Relaxed structures from a DFT study of S substituting for Al at the metastable form of the coincidence interface of RuAl(110) with O-terminated α-quartz SiO2(0001)

They can include metastable forms and reference structures, such as a clean host or a free molecule. Learned potentials proposed many of the starting structures, and made any amorphous part.

A periodic cell (Al63Ru64S), relaxed in r2SCAN:
128
Lattice="11.9321 0 0 0 11.9321 0 0 0 11.9321" pbc="T T T"
Ru 5.961 5.962 0.003
Ru 8.952 5.963 0.002
Ru 5.961 8.953 0.003
Ru 8.952 8.952 0.002
Ru 0.067 0.069 0.069
Ru 2.913 0.069 0.069
Ru 0.067 2.914 0.068
Ru 2.914 2.914 0.069
S 1.491 1.491 1.493
Al 4.592 1.491 1.493
Al 7.457 1.491 1.492
Al 10.322 1.492 1.492
Al 4.461 4.461 1.493
Al 7.456 4.474 1.492
Al 10.453 4.46 1.492
Al 1.49 4.592 1.492
Al 1.491 7.457 1.492
Al 4.473 7.457 1.492
Al 7.457 7.457 1.492
Al 10.441 7.458 1.492
Al 1.491 10.323 1.492
Al 7.457 10.441 1.492
Al 4.46 10.454 1.493
Al 10.453 10.453 1.492
Ru 0.067 0.068 2.916
Ru 2.913 0.069 2.916
Ru 0.068 2.913 2.915
Ru 2.915 2.914 2.916
Ru 5.963 2.993 2.994
Ru 8.95 2.992 2.993
Ru 2.991 5.964 2.993
Ru 5.962 5.962 2.982
Ru 8.953 5.962 2.981
Ru 11.921 5.965 2.993
Ru 2.992 8.95 2.994
Ru 5.961 8.952 2.982
Ru 8.952 8.953 2.982
Ru 11.922 8.95 2.994
Ru 5.964 11.922 2.994
Ru 8.95 11.922 2.993
Al 4.461 1.491 4.463
Al 7.457 1.491 4.474
Al 10.452 1.491 4.463
Al 1.49 4.461 4.463
Al 4.46 4.461 4.463
Al 7.457 4.48 4.481
Al 10.453 4.461 4.462
Al 1.49 7.457 4.475
Al 4.479 7.456 4.482
Al 7.457 7.457 4.47
Al 10.433 7.457 4.482
Al 7.457 10.435 4.482
Al 1.49 10.454 4.463
Al 4.46 10.454 4.462
Al 10.452 10.454 4.463
Al 1.49 1.491 4.593
Ru 5.962 0.002 5.963
Ru 8.952 0.002 5.964
Ru 2.991 2.992 5.965
Ru 5.962 2.981 5.963
Ru 8.952 2.981 5.963
Ru 11.921 2.993 5.965
Ru 0 5.962 5.964
Ru 2.979 5.962 5.963
Ru 5.965 5.965 5.966
Ru 8.95 5.965 5.967
Ru 5.964 8.95 5.966
Ru 8.949 8.95 5.967
Ru 0.001 8.952 5.963
Ru 2.98 8.953 5.963
Ru 2.991 11.922 5.965
Ru 11.921 11.922 5.965
Al 1.49 1.491 7.458
Al 4.473 1.491 7.458
Al 7.457 1.491 7.458
Al 10.44 1.491 7.459
Al 1.491 4.473 7.458
Al 4.479 4.479 7.458
Al 7.457 4.468 7.459
Al 10.433 4.479 7.459
Al 1.49 7.457 7.458
Al 4.468 7.457 7.458
Al 7.457 7.457 7.458
Al 10.445 7.457 7.459
Al 1.49 10.442 7.458
Al 4.48 10.435 7.458
Al 7.456 10.447 7.458
Al 10.434 10.435 7.459
Ru 5.964 5.965 8.95
Ru 5.961 0.002 8.953
Ru 8.951 0.002 8.954
Ru 2.992 2.993 8.951
Ru 5.961 2.981 8.953
Ru 8.951 2.981 8.954
Ru 11.922 2.993 8.951
Ru 0.001 5.962 8.954
Ru 2.98 5.962 8.954
Ru 8.949 5.965 8.951
Ru 0.002 8.953 8.953
Ru 2.981 8.952 8.953
Ru 5.964 8.95 8.95
Ru 8.948 8.95 8.95
Ru 2.992 11.922 8.951
Ru 11.922 11.922 8.951
Al 1.491 1.491 10.323
Al 7.456 1.491 10.442
Al 7.456 4.48 10.435
Al 1.491 7.458 10.442
Al 4.48 7.457 10.435
Al 7.456 7.457 10.447
Al 10.434 7.458 10.434
Al 7.456 10.435 10.435
Al 4.461 1.491 10.454
Al 10.452 1.491 10.454
Al 1.491 4.461 10.454
Al 4.46 4.461 10.454
Al 10.453 4.46 10.454
Al 1.491 10.454 10.454
Al 4.46 10.454 10.455
Al 10.453 10.454 10.454
Ru 5.963 2.992 11.924
Ru 8.949 2.993 11.923
Ru 2.991 5.964 11.923
Ru 11.921 5.965 11.923
Ru 2.992 8.95 11.924
Ru 11.922 8.951 11.923
Ru 5.964 11.922 11.924
Ru 8.95 11.922 11.923

A periodic cell (Al65O72Ru66SSi30), relaxed in r2SCAN with the first 38 atoms held:
234
Lattice="0 8.4365 0 -14.9137 0 0 -0.3775 -0.368 24.6038" pbc="T T T"
Si -12.149 1.539 21.187
Si -7.109 1.477 21.15
Si -4.589 5.694 21.161
Si -9.642 5.775 21.164
Si -2.191 1.655 21.312
Si -14.53 5.957 21.252
O -5.841 2.028 22.003
O -3.254 6.054 22.018
O -13.243 0.809 22.143
O -10.845 1.827 22.109
O -10.687 4.999 22.146
O -5.65 5.104 22.238
O -13.221 6.101 22.187
O -8.434 6.204 22.179
O -8.008 0.705 22.294
O -0.905 1.721 22.322
O -3.345 1.263 22.426
O -0.666 5.483 22.448
Al -5.066 1.272 23.49
Al -14.29 1.354 23.508
Al -2.251 5.518 23.451
Ru -9.938 3.483 23.61
Ru -6.444 3.463 23.625
Al -11.145 5.762 23.739
Ru -9.379 7.643 23.668
Ru -12.75 7.711 23.694
Ru -3.587 7.673 23.72
Al -10.987 1.09 23.755
Al -8.199 1.656 23.828
Ru -0.695 3.489 23.822
Al -8.128 5.328 23.751
Al -14.022 5.457 23.793
Ru -6.732 7.784 23.785
Al -2.129 1.328 23.922
Ru -3.637 3.45 23.909
Al -5.231 5.747 23.873
Ru -0.716 7.587 23.914
Ru -12.616 3.34 23.998
Ru -6.243 1.712 1.109
Ru -12.255 1.814 1.058
Ru -3.244 5.905 1.119
Ru -9.249 5.956 1.141
Ru -9.265 1.725 1.184
Ru -0.25 1.699 1.209
Ru -3.338 1.755 1.193
Al -7.769 3.841 1.167
Ru -12.223 5.923 1.181
Ru -6.303 5.962 1.182
Ru -0.347 6.005 1.151
Al -10.749 8.05 1.157
Al -4.756 8.051 1.205
Al -1.747 3.815 1.3
Al -13.824 3.891 1.33
Al -10.643 3.872 1.315
Al -4.848 3.862 1.257
Al -13.661 8.058 1.264
Al -7.785 8.063 1.259
Al -1.861 8.101 1.283
Al -13.708 1.723 3.332
Al -10.775 1.737 3.294
Al -7.751 1.708 3.283
Al -4.809 1.735 3.316
Al -1.805 1.719 3.306
Ru -12.246 3.839 3.342
Ru -9.232 3.823 3.341
Ru -6.305 3.843 3.306
Ru -3.294 3.83 3.329
Al -10.738 5.937 3.299
Al -4.76 5.937 3.268
Al -1.808 5.947 3.309
Al -13.745 5.95 3.31
Al -7.798 5.964 3.296
Ru -6.265 8.05 3.311
Ru -12.226 8.051 3.307
Ru -9.286 8.064 3.301
Ru -3.305 8.054 3.32
Ru -0.305 8.054 3.33
Ru -0.32 3.831 3.383
Ru -12.246 1.711 5.436
Ru -9.275 1.736 5.427
Ru -6.288 1.734 5.421
Ru -3.296 1.718 5.424
Ru -0.321 1.719 5.433
Al -10.791 3.826 5.439
Al -7.763 3.832 5.443
Al -4.779 3.828 5.404
Ru -12.251 5.938 5.419
Ru -9.277 5.92 5.423
Ru -6.27 5.935 5.375
Ru -3.285 5.942 5.416
Ru -0.336 5.933 5.43
Al -13.745 8.042 5.439
Al -10.767 8.044 5.416
Al -7.796 8.049 5.389
Al -1.807 8.047 5.437
Al -4.767 8.054 5.406
Al -13.721 3.825 5.475
Al -1.826 3.823 5.476
Al -7.743 5.948 7.444
Al -13.731 1.711 7.525
Al -10.797 1.716 7.541
Al -7.76 1.702 7.511
Al -4.815 1.716 7.526
Al -1.823 1.731 7.531
Al -13.78 5.928 7.484
Al -10.769 5.921 7.518
Al -4.776 5.941 7.453
Ru -9.317 8.036 7.511
Ru -6.251 8.045 7.453
Ru -3.286 8.056 7.548
Ru -12.244 3.834 7.628
Ru -9.249 3.809 7.567
Ru -6.281 3.823 7.56
Ru -3.343 3.811 7.556
Ru -0.314 3.802 7.562
Al -1.817 5.916 7.595
Ru -12.261 8.019 7.555
Ru -0.346 8.05 7.561
Al -7.766 8.047 9.341
Ru -7.796 3.939 9.625
Al -1.816 3.882 9.575
Al -13.754 8.027 9.55
Al -4.79 8.075 9.564
Ru -9.31 1.669 9.661
Ru -3.303 1.73 9.719
Ru -0.379 1.669 9.744
Al -13.806 3.742 9.703
Al -10.612 3.793 9.679
Al -4.887 3.773 9.683
Ru -12.343 5.871 9.727
Ru -3.436 5.895 9.677
Ru -9.216 5.972 9.686
Ru -6.208 5.969 9.651
Al -1.836 7.878 9.663
Al -10.906 8.026 9.663
Ru -12.306 1.703 9.827
Ru -6.318 1.675 9.776
Ru -0.234 5.895 9.797
S -1.87 1.263 11.397
Ru -6.864 8.156 11.544
Ru -10.725 5.849 11.55
Ru -9.168 8.026 11.553
Al -7.817 2.471 11.655
Ru -12.047 3.755 11.699
Al -4.729 1.611 11.818
Ru -10.732 1.774 11.782
Al -1.854 5.676 11.76
Al -13.977 1.244 11.92
Al -6.661 5.503 11.973
Al -13.461 6.387 12.161
O -2.353 4.279 12.654
O -4.957 0.12 12.762
O -7.247 4.074 12.805
O -14.345 8.032 12.756
O -4.506 2.802 13.027
O -13.451 4.747 12.983
O -1.761 6.863 13.016
O -10.244 0.294 13.098
O -8.978 2.461 13.051
O -11.949 6.772 13.114
O -14.329 2.289 13.26
O -6.605 6.689 13.284
Si -3.393 3.712 13.727
Si -0.725 7.748 13.815
Si -8.318 3.609 13.972
Si -5.769 7.897 14.002
Si -13.787 3.555 14.059
Si -11.171 7.816 14.066
O -1.487 0.557 14.487
O -9.355 4.735 14.475
O -4.222 4.906 14.477
O -6.801 0.536 14.643
O -12.21 0.367 14.804
O -2.61 2.904 14.906
O -12.513 3.023 14.965
O -14.907 6.947 15.015
O -14.791 4.293 15.09
O -10.193 7.103 15.144
O -7.503 3.034 15.234
O -4.843 7.339 15.187
Si -1.988 1.609 15.601
Si -9.54 5.754 15.738
Si -4.402 5.878 15.733
Si -6.986 1.619 15.826
Si -12.131 1.665 15.77
Si -14.532 5.668 15.894
O -10.616 1.795 16.322
O -12.979 5.827 16.31
O -8.084 5.985 16.391
O -0.711 2.01 16.504
O -3.004 6.072 16.513
O -3.085 0.976 16.626
O -5.581 1.86 16.567
O -5.542 5.317 16.747
O -8.105 1.088 16.858
O -10.524 5.166 16.884
O -13.135 1.362 17.003
O -0.494 5.599 17.238
Si -4.411 1.253 17.497
Si -9.565 1.376 17.478
Si -11.977 5.484 17.526
Si -6.972 5.513 17.475
Si -14.611 1.51 17.635
Si -2.025 5.658 17.713
O -4.886 -0.134 18.174
O -9.995 0.007 18.216
O -7.4 4.128 18.205
O -15.128 0.112 18.269
O -12.504 4.193 18.341
O -2.435 4.208 18.27
O -9.514 2.593 18.537
O -11.938 6.736 18.55
O -6.882 6.664 18.605
O -4.16 2.306 18.705
O -14.559 2.599 18.829
O -2.085 6.754 18.902
Si -8.479 3.576 19.286
Si -5.905 7.739 19.294
Si -11.015 7.827 19.3
Si -3.4 3.55 19.369
Si -13.526 3.654 19.469
Si -1.1 7.903 19.452
O -6.779 0.503 19.916
O -11.905 0.591 19.903
O -4.422 4.65 19.939
O -9.252 4.838 19.917
O -14.401 4.854 20.101
O -2.047 0.564 20.157
O -7.812 2.776 20.508
O -10.238 7.134 20.528
O -5.095 7.08 20.513
O -2.507 3.072 20.641
O -15.027 7.33 20.596
O -12.711 2.96 20.667

A periodic cell (Al65O72Ru66SSi30), relaxed in r2SCAN with the first 38 atoms held:
234
Lattice="0 8.4365 0 -14.9137 0 0 -0.3775 -0.368 24.6038" pbc="T T T"
Si -12.149 1.539 21.187
Si -7.109 1.477 21.15
Si -4.589 5.694 21.161
Si -9.642 5.775 21.164
Si -2.191 1.655 21.312
Si -14.53 5.957 21.252
O -5.841 2.028 22.003
O -3.254 6.054 22.018
O -13.243 0.809 22.143
O -10.845 1.827 22.109
O -10.687 4.999 22.146
O -5.65 5.104 22.238
O -13.221 6.101 22.187
O -8.434 6.204 22.179
O -8.008 0.705 22.294
O -0.905 1.721 22.322
O -3.345 1.263 22.426
O -0.666 5.483 22.448
Al -5.066 1.272 23.49
Al -14.29 1.354 23.508
Al -2.251 5.518 23.451
Ru -9.938 3.483 23.61
Ru -6.444 3.463 23.625
Al -11.145 5.762 23.739
Ru -9.379 7.643 23.668
Ru -12.75 7.711 23.694
Ru -3.587 7.673 23.72
Al -10.987 1.09 23.755
Al -8.199 1.656 23.828
Ru -0.695 3.489 23.822
Al -8.128 5.328 23.751
Al -14.022 5.457 23.793
Ru -6.732 7.784 23.785
Al -2.129 1.328 23.922
Ru -3.637 3.45 23.909
Al -5.231 5.747 23.873
Ru -0.716 7.587 23.914
Ru -12.616 3.34 23.998
Ru -6.245 1.72 1.107
Ru -12.256 1.823 1.057
Ru -3.246 5.913 1.116
Ru -9.251 5.964 1.139
Ru -0.346 6.014 1.149
Ru -9.269 1.734 1.184
Ru -0.25 1.708 1.209
Ru -3.339 1.764 1.191
Al -7.773 3.848 1.163
Ru -12.225 5.934 1.181
Ru -6.306 5.97 1.179
Al -10.75 8.057 1.158
Al -4.758 8.059 1.202
Al -1.747 3.824 1.297
Al -13.824 3.9 1.329
Al -10.646 3.882 1.314
Al -4.849 3.871 1.254
Al -13.663 8.068 1.264
Al -7.79 8.073 1.259
Al -1.86 8.11 1.282
Al -13.712 1.741 3.334
Al -7.753 1.724 3.28
Al -1.808 1.736 3.304
Al -10.783 1.755 3.296
Al -4.811 1.751 3.312
Ru -9.236 3.838 3.338
Ru -3.297 3.847 3.322
Ru -12.249 3.856 3.341
Ru -6.31 3.861 3.299
Al -13.746 5.968 3.306
Al -10.741 5.953 3.296
Al -7.807 5.982 3.292
Al -4.763 5.954 3.259
Al -1.811 5.965 3.297
Ru -12.229 8.069 3.31
Ru -9.294 8.082 3.304
Ru -6.269 8.066 3.306
Ru -3.307 8.072 3.315
Ru -0.306 8.071 3.331
Ru -0.322 3.849 3.38
Ru -12.259 1.737 5.447
Ru -3.298 1.74 5.423
Ru -0.328 1.742 5.435
Ru -9.282 1.761 5.418
Ru -6.289 1.757 5.413
Al -10.795 3.851 5.438
Al -7.768 3.857 5.435
Al -4.788 3.851 5.388
Ru -9.286 5.948 5.422
Ru -12.255 5.963 5.417
Ru -6.276 5.96 5.361
Ru -3.287 5.966 5.4
Ru -0.343 5.956 5.417
Al -13.746 8.066 5.444
Al -10.78 8.073 5.429
Al -7.801 8.075 5.385
Al -4.771 8.078 5.399
Al -1.81 8.073 5.436
Al -1.832 3.845 5.464
Al -13.722 3.852 5.47
Al -7.739 5.977 7.432
Al -4.787 5.971 7.424
Ru -6.253 8.075 7.445
Al -13.779 1.74 7.536
Al -10.801 1.749 7.53
Al -7.756 1.735 7.486
Al -4.811 1.743 7.531
Al -1.818 1.757 7.542
Ru -3.361 3.843 7.528
Ru -6.284 3.853 7.548
Ru -0.322 3.859 7.544
Al -13.783 5.96 7.473
Al -10.784 5.961 7.52
Ru -9.321 8.067 7.513
Ru -3.29 8.072 7.537
Ru -9.249 3.849 7.561
Ru -12.246 3.877 7.627
Al -1.833 5.945 7.586
Ru -12.286 8.052 7.585
Ru -0.348 8.052 7.566
Al -7.763 8.089 9.337
Al -1.848 3.939 9.511
Ru -9.28 1.726 9.632
Ru -7.788 3.974 9.624
Ru -6.19 6.015 9.636
Al -1.827 7.899 9.617
Al -4.784 8.128 9.551
Al -13.797 8.153 9.64
Ru -3.326 1.798 9.692
Ru -0.439 1.803 9.739
Al -13.824 3.769 9.692
Al -4.904 3.804 9.681
Al -10.602 3.856 9.674
Ru -3.47 5.92 9.691
Ru -9.199 6.013 9.655
Al -10.919 8.082 9.666
Ru -6.331 1.707 9.773
Ru -12.27 1.793 9.752
Ru -12.434 5.934 9.756
Ru -0.242 5.925 9.817
S -1.986 0.925 11.427
Ru -10.766 5.873 11.474
Ru -9.175 8.029 11.533
Ru -6.867 8.17 11.546
Ru -10.695 1.801 11.687
Al -7.821 2.493 11.655
Ru -12.1 3.689 11.665
Al -1.948 5.708 11.743
Al -4.728 1.63 11.781
Al -6.722 5.527 11.941
Al -0.818 2.813 12.007
Al -13.451 6.323 12.307
O -2.089 4.024 12.631
O -4.969 0.16 12.753
O -7.245 4.088 12.8
O -14.506 7.555 12.945
O -10.316 0.313 13.036
O -4.415 2.827 12.978
O -13.396 4.645 13.041
O -8.925 2.418 13.089
O -11.879 6.677 13.149
O -1.984 6.599 13.226
O -6.573 6.688 13.269
O -14.738 2.467 13.37
Si -3.295 3.638 13.752
Si -0.878 7.527 13.925
Si -8.281 3.588 13.988
Si -11.136 7.787 14.049
Si -5.732 7.885 13.994
Si -13.877 3.546 14.162
O -1.64 0.449 14.418
O -4.038 4.905 14.431
O -9.336 4.688 14.501
O -6.764 0.496 14.677
O -12.195 0.253 14.855
O -2.565 2.832 14.937
O -12.626 2.868 14.961
O -10.08 7.118 15.087
O -4.762 7.309 15.138
O -7.42 3.03 15.228
O -14.78 4.387 15.194
O -0.294 6.991 15.352
Si -1.959 1.494 15.592
Si -9.505 5.754 15.724
Si -4.314 5.86 15.703
Si -12.14 1.563 15.793
Si -6.946 1.605 15.835
Si -14.569 5.722 16.061
O -10.616 1.782 16.302
O -0.615 1.874 16.405
O -12.996 5.931 16.361
O -8.048 5.959 16.383
O -2.948 6.047 16.54
O -5.534 1.837 16.568
O -3.03 0.965 16.7
O -5.499 5.288 16.671
O -8.089 1.106 16.855
O -10.531 5.21 16.857
O -13.081 1.269 17.075
Si -6.915 5.489 17.444
O -0.451 5.5 17.442
Si -4.386 1.235 17.526
Si -9.555 1.39 17.464
Si -11.969 5.516 17.536
Si -14.584 1.452 17.63
Si -2.019 5.622 17.78
O -4.868 -0.156 18.18
O -9.977 0.028 18.221
O -7.354 4.119 18.2
O -15.143 0.085 18.291
O -12.513 4.208 18.319
O -2.48 4.169 18.279
O -9.502 2.627 18.502
O -6.83 6.639 18.576
O -11.905 6.732 18.593
O -4.191 2.276 18.754
O -14.567 2.6 18.773
O -2.122 6.735 18.951
Si -8.458 3.587 19.271
Si -5.897 7.731 19.297
Si -10.986 7.841 19.313
Si -3.43 3.529 19.394
Si -13.538 3.651 19.441
Si -1.122 7.888 19.471
O -6.781 0.49 19.918
O -11.891 0.589 19.911
O -4.445 4.645 19.942
O -9.232 4.847 19.912
O -14.4 4.84 20.113
O -2.059 0.568 20.156
O -7.812 2.768 20.493
O -5.094 7.083 20.525
O -10.206 7.151 20.539
O -12.72 2.944 20.634
O -15.039 7.33 20.61
O -2.519 3.078 20.66

A periodic cell (Al66O72Ru66Si30), relaxed in r2SCAN with the first 38 atoms held:
234
Lattice="0 8.4365 0 -14.9137 0 0 -0.3775 -0.368 24.6038" pbc="T T T"
Si -12.149 1.539 21.187
Si -7.109 1.477 21.15
Si -4.589 5.694 21.161
Si -9.642 5.775 21.164
Si -2.191 1.655 21.312
Si -14.53 5.957 21.252
O -5.841 2.028 22.003
O -3.254 6.054 22.018
O -13.243 0.809 22.143
O -10.845 1.827 22.109
O -10.687 4.999 22.146
O -5.65 5.104 22.238
O -13.221 6.101 22.187
O -8.434 6.204 22.179
O -8.008 0.705 22.294
O -0.905 1.721 22.322
O -3.345 1.263 22.426
O -0.666 5.483 22.448
Al -5.066 1.272 23.49
Al -14.29 1.354 23.508
Al -2.251 5.518 23.451
Ru -9.938 3.483 23.61
Ru -6.444 3.463 23.625
Al -11.145 5.762 23.739
Ru -9.379 7.643 23.668
Ru -12.75 7.711 23.694
Ru -3.587 7.673 23.72
Al -10.987 1.09 23.755
Al -8.199 1.656 23.828
Ru -0.695 3.489 23.822
Al -8.128 5.328 23.751
Al -14.022 5.457 23.793
Ru -6.732 7.784 23.785
Al -2.129 1.328 23.922
Ru -3.637 3.45 23.909
Al -5.231 5.747 23.873
Ru -0.716 7.587 23.914
Ru -12.616 3.34 23.998
Ru -6.243 1.712 1.107
Ru -12.252 1.814 1.058
Ru -3.243 5.903 1.113
Ru -9.249 5.955 1.138
Ru -0.343 6.002 1.147
Ru -9.264 1.727 1.185
Ru -0.247 1.699 1.206
Ru -3.339 1.754 1.191
Al -7.768 3.841 1.164
Ru -12.22 5.925 1.18
Ru -6.303 5.962 1.179
Al -10.743 8.05 1.154
Al -4.755 8.051 1.201
Al -1.743 3.812 1.298
Al -13.819 3.889 1.328
Al -10.643 3.872 1.315
Al -4.848 3.86 1.253
Al -13.659 8.059 1.263
Al -7.789 8.064 1.256
Al -1.857 8.1 1.279
Al -13.704 1.721 3.332
Al -10.776 1.739 3.299
Al -7.744 1.708 3.286
Al -4.807 1.731 3.314
Al -1.803 1.716 3.308
Ru -12.241 3.839 3.343
Ru -9.228 3.821 3.339
Ru -6.304 3.843 3.303
Ru -3.293 3.823 3.32
Al -13.74 5.949 3.303
Al -10.73 5.935 3.297
Al -4.756 5.937 3.256
Al -1.801 5.943 3.294
Al -7.807 5.965 3.288
Ru -12.215 8.05 3.302
Ru -6.269 8.048 3.299
Ru -9.287 8.069 3.304
Ru -3.301 8.053 3.307
Ru -0.299 8.052 3.322
Ru -0.312 3.825 3.377
Ru -12.248 1.713 5.448
Ru -9.27 1.737 5.422
Ru -6.275 1.733 5.427
Ru -3.295 1.715 5.433
Ru -0.319 1.714 5.438
Al -10.782 3.824 5.442
Al -7.761 3.828 5.443
Al -4.781 3.824 5.392
Ru -12.24 5.931 5.414
Ru -9.273 5.923 5.427
Ru -6.278 5.931 5.353
Ru -3.278 5.932 5.385
Ru -0.327 5.925 5.409
Al -13.714 8.037 5.408
Al -10.768 8.047 5.429
Al -4.78 8.047 5.372
Al -1.803 8.045 5.414
Al -7.79 8.052 5.386
Al -13.716 3.821 5.474
Al -1.819 3.811 5.46
Al -7.72 5.948 7.439
Al -4.79 5.925 7.391
Ru -6.239 8.054 7.449
Al -13.768 1.71 7.55
Al -10.785 1.717 7.531
Al -7.747 1.711 7.496
Ru -3.337 3.797 7.536
Al -13.759 5.908 7.468
Al -10.772 5.931 7.524
Al -1.814 5.894 7.546
Ru -9.305 8.038 7.516
Ru -3.316 8.032 7.478
Ru -0.288 8.016 7.497
Al -4.791 1.713 7.581
Al -1.805 1.699 7.569
Ru -12.237 3.835 7.632
Ru -9.239 3.826 7.571
Ru -6.266 3.817 7.562
Ru -0.321 3.805 7.559
Ru -12.272 8.022 7.578
Al -7.743 8.056 9.342
Al -1.796 7.853 9.372
Al -1.86 3.848 9.511
Ru -9.273 1.702 9.635
Ru -7.773 3.95 9.64
Ru -3.461 5.906 9.637
Ru -6.147 5.982 9.627
Al -13.772 8.094 9.637
Al -4.781 8.101 9.589
Al -13.831 3.712 9.679
Al -10.593 3.831 9.69
Al -4.848 3.754 9.683
Ru -9.176 5.982 9.664
Al -10.898 8.045 9.659
Ru -3.297 1.635 9.804
Ru -6.33 1.697 9.798
Ru -12.26 1.751 9.755
Ru -12.393 5.896 9.752
Ru -0.227 5.872 9.807
Ru -0.455 1.651 9.857
Ru -10.737 5.864 11.485
Ru -9.165 8.021 11.541
Al -2.081 0.515 11.614
Al -1.95 5.819 11.593
Ru -6.866 8.206 11.556
Ru -10.703 1.797 11.68
Al -7.842 2.486 11.673
Ru -12.127 3.671 11.661
Al -4.725 1.701 11.837
Al -0.686 3.055 11.909
Al -6.87 5.587 11.922
Al -13.382 6.31 12.298
O -2.009 4.32 12.714
O -1.96 7.333 12.672
O -7.274 4.131 12.828
O -4.985 0.27 12.874
O -10.322 0.327 13.029
O -4.332 2.971 12.96
O -8.956 2.444 13.099
O -13.394 4.671 13.089
O -14.353 7.575 13.053
O -11.824 6.649 13.175
O -14.784 2.54 13.349
O -6.585 6.725 13.272
Si -3.243 3.806 13.75
Si -0.809 7.68 13.854
Si -8.321 3.62 13.993
Si -5.815 7.939 14.033
Si -11.12 7.798 14.051
Si -13.866 3.547 14.175
O -1.543 0.605 14.376
O -3.96 5.08 14.442
O -9.383 4.718 14.499
O -6.884 0.514 14.709
O -12.199 0.238 14.866
O -12.618 2.836 14.935
O -2.533 2.954 14.926
O -10.051 7.174 15.099
O -0.648 6.772 15.169
O -4.861 7.379 15.206
O -7.485 3.059 15.253
O -14.747 4.307 15.283
Si -1.965 1.61 15.59
Si -9.572 5.772 15.725
Si -4.394 5.931 15.747
Si -12.15 1.549 15.799
Si -7.009 1.637 15.859
Si -14.695 5.717 16.027
O -10.639 1.784 16.325
O -13.156 6.097 16.353
O -0.645 1.913 16.452
O -8.15 5.938 16.456
O -3.077 1.013 16.612
O -5.573 1.858 16.55
O -5.591 5.263 16.62
O -3.088 6.137 16.662
O -10.692 5.245 16.774
O -8.11 1.142 16.921
O -13.118 1.262 17.066
O -0.556 5.571 17.419
Si -4.417 1.247 17.491
Si -9.592 1.393 17.498
Si -6.971 5.471 17.458
Si -12.104 5.58 17.486
Si -14.607 1.444 17.656
Si -2.105 5.651 17.829
O -4.882 -0.148 18.15
O -10.011 0.013 18.221
O -7.376 4.092 18.212
O -12.647 4.246 18.231
O -15.187 0.057 18.261
O -2.511 4.165 18.27
O -9.56 2.628 18.541
O -6.824 6.627 18.576
O -11.965 6.741 18.593
O -4.198 2.266 18.731
O -14.587 2.559 18.824
O -2.152 6.718 19.038
Si -8.484 3.575 19.286
Si -5.893 7.731 19.286
Si -11.019 7.828 19.315
Si -3.452 3.517 19.394
Si -13.558 3.65 19.434
Si -1.128 7.88 19.487
O -6.773 0.49 19.915
O -11.912 0.582 19.913
O -4.461 4.635 19.944
O -9.234 4.853 19.909
O -14.42 4.83 20.119
O -2.051 0.577 20.152
O -7.828 2.759 20.499
O -10.227 7.138 20.53
O -5.077 7.081 20.503
O -12.68 2.952 20.59
O -15.014 7.337 20.601
O -2.53 3.071 20.651
